Relaxed surfaces of SiY4Te4 (I4/m)

Miller indices refer to the conventional cell with roughly a = 9.5 Å, c = 6.2 Å. A slab's termination, or an adsorbate's site, needn't be the most stable one. Unless it was free, the lattice is the bulk crystal's, which may come from another functional.

A (001) slab (3 Si, 12 Te and 12 Y atoms), relaxed in r2SCAN:
27
Lattice="9.5989 0 0 0 9.5989 0 0 0 21.5149" pbc="T T F"
Si 0 0 7.355
Te 5.719 1.861 7.603
Te 1.861 3.88 7.603
Te 7.738 5.719 7.603
Te 3.88 7.738 7.603
Y 2.646 0.922 7.747
Y 8.677 2.646 7.747
Y 0.922 6.953 7.747
Y 6.953 8.677 7.747
Te 2.823 0.91 10.757
Y 5.661 2.138 10.757
Te 8.689 2.823 10.757
Y 2.138 3.938 10.757
Si 4.799 4.799 10.757
Y 7.461 5.661 10.757
Te 0.91 6.776 10.757
Y 3.938 7.461 10.757
Te 6.776 8.689 10.757
Y 2.646 0.922 13.768
Y 8.677 2.646 13.768
Y 0.922 6.953 13.768
Y 6.953 8.677 13.768
Te 5.719 1.861 13.912
Te 1.861 3.88 13.912
Te 7.738 5.719 13.912
Te 3.88 7.738 13.912
Si 0 0 14.16

A (001) slab with H added as an adsorbate (1 H, 3 Si, 12 Te and 12 Y atoms), relaxed in r2SCAN with the first 18 atoms held:
28
Lattice="9.5989 0 0 0 9.5989 0 0 0 21.5149" pbc="T T F"
Si 0 0 6.106
Te 5.719 1.861 6.353
Te 1.861 3.88 6.353
Te 7.738 5.719 6.353
Te 3.88 7.738 6.353
Y 2.646 0.922 6.497
Y 8.677 2.646 6.497
Y 0.922 6.953 6.497
Y 6.953 8.677 6.497
Te 2.824 0.91 9.507
Y 5.661 2.138 9.507
Te 8.689 2.824 9.507
Y 2.138 3.938 9.507
Si 4.799 4.799 9.507
Y 7.461 5.661 9.507
Te 0.91 6.775 9.507
Y 3.938 7.461 9.507
Te 6.775 8.689 9.507
H 3.932 5.242 10.736
Y 2.612 0.939 12.512
Y 8.649 2.652 12.515
Y 0.893 6.97 12.51
Y 6.925 8.695 12.507
Te 5.684 1.897 12.63
Te 7.697 5.725 12.636
Te 1.826 3.895 12.67
Te 3.859 7.765 12.67
Si 9.569 0.011 12.912

A (001) slab with H added as an adsorbate (1 H, 3 Si, 12 Te and 12 Y atoms), relaxed in r2SCAN with the first 18 atoms held:
28
Lattice="9.5989 0 0 0 9.5989 0 0 0 21.5149" pbc="T T F"
Si 0 0 6.106
Te 5.719 1.861 6.353
Te 1.861 3.88 6.353
Te 7.738 5.719 6.353
Te 3.88 7.738 6.353
Y 2.646 0.922 6.497
Y 8.677 2.646 6.497
Y 0.922 6.953 6.497
Y 6.953 8.677 6.497
Te 2.824 0.91 9.507
Y 5.661 2.138 9.507
Te 8.689 2.824 9.507
Y 2.138 3.938 9.507
Si 4.799 4.799 9.507
Y 7.461 5.661 9.507
Te 0.91 6.775 9.507
Y 3.938 7.461 9.507
Te 6.775 8.689 9.507
H 4.799 4.799 11.04
Y 2.64 0.923 12.511
Y 8.676 2.64 12.511
Y 0.923 6.959 12.511
Y 6.959 8.676 12.511
Te 5.711 1.864 12.646
Te 1.864 3.888 12.646
Te 7.735 5.711 12.646
Te 3.888 7.735 12.646
Si 0 0 12.916

A (001) slab with H added as an adsorbate (1 H, 3 Si, 12 Te and 12 Y atoms), relaxed in r2SCAN with the first 18 atoms held:
28
Lattice="9.5989 0 0 0 9.5989 0 0 0 21.5149" pbc="T T F"
Si 0 0 6.106
Te 5.719 1.861 6.353
Te 1.861 3.88 6.353
Te 7.738 5.719 6.353
Te 3.88 7.738 6.353
Y 2.646 0.922 6.497
Y 8.677 2.646 6.497
Y 0.922 6.953 6.497
Y 6.953 8.677 6.497
Te 2.824 0.91 9.507
Y 5.661 2.138 9.507
Te 8.689 2.824 9.507
Y 2.138 3.938 9.507
Si 4.799 4.799 9.507
Y 7.461 5.661 9.507
Te 0.91 6.775 9.507
Y 3.938 7.461 9.507
Te 6.775 8.689 9.507
Y 8.66 2.769 12.45
Y 2.78 0.943 12.479
Y 0.975 6.84 12.45
Y 6.946 8.69 12.493
Te 5.74 1.889 12.719
Te 1.892 3.865 12.699
Te 7.747 5.738 12.715
Te 3.903 7.733 12.688
Si 9.592 9.596 12.723
H 8.763 9.313 14.026

A (001) slab with N added as an adsorbate (1 N, 3 Si, 12 Te and 12 Y atoms), relaxed in r2SCAN with the first 18 atoms held:
28
Lattice="9.5989 0 0 0 9.5989 0 0 0 21.5149" pbc="T T F"
Si 0 0 6.106
Te 5.719 1.861 6.353
Te 1.861 3.88 6.353
Te 7.738 5.719 6.353
Te 3.88 7.738 6.353
Y 2.646 0.922 6.497
Y 8.677 2.646 6.497
Y 0.922 6.953 6.497
Y 6.953 8.677 6.497
Te 2.824 0.91 9.507
Y 5.661 2.138 9.507
Te 8.689 2.824 9.507
Y 2.138 3.938 9.507
Si 4.799 4.799 9.507
Y 7.461 5.661 9.507
Te 0.91 6.775 9.507
Y 3.938 7.461 9.507
Te 6.775 8.689 9.507
Y 8.613 2.896 12.486
Y 6.728 8.675 12.467
Y 2.659 0.848 12.581
Y 0.921 7.004 12.578
Te 3.997 7.559 12.567
Te 5.706 1.921 12.679
Te 1.87 3.875 12.673
Te 7.714 5.798 12.686
Si 9.328 0.164 12.986
N 1.246 9.005 13.266

A (001) slab with N added as an adsorbate (1 N, 3 Si, 12 Te and 12 Y atoms), relaxed in r2SCAN with the first 18 atoms held:
28
Lattice="9.5989 0 0 0 9.5989 0 0 0 21.5149" pbc="T T F"
Si 0 0 6.106
Te 5.719 1.861 6.353
Te 1.861 3.88 6.353
Te 7.738 5.719 6.353
Te 3.88 7.738 6.353
Y 2.646 0.922 6.497
Y 8.677 2.646 6.497
Y 0.922 6.953 6.497
Y 6.953 8.677 6.497
Te 2.824 0.91 9.507
Y 5.661 2.138 9.507
Te 8.689 2.824 9.507
Y 2.138 3.938 9.507
Si 4.799 4.799 9.507
Y 7.461 5.661 9.507
Te 0.91 6.775 9.507
Y 3.938 7.461 9.507
Te 6.775 8.689 9.507
Y 2.738 1.031 12.488
Y 8.917 2.36 12.515
Y 0.687 7.576 12.464
Te 5.8 1.876 12.579
Te 1.881 3.926 12.627
Te 7.81 5.729 12.579
Y 6.587 8.515 12.559
Te 3.709 7.691 12.71
N 0.694 0.331 12.756
Si 8.954 9.561 13.86
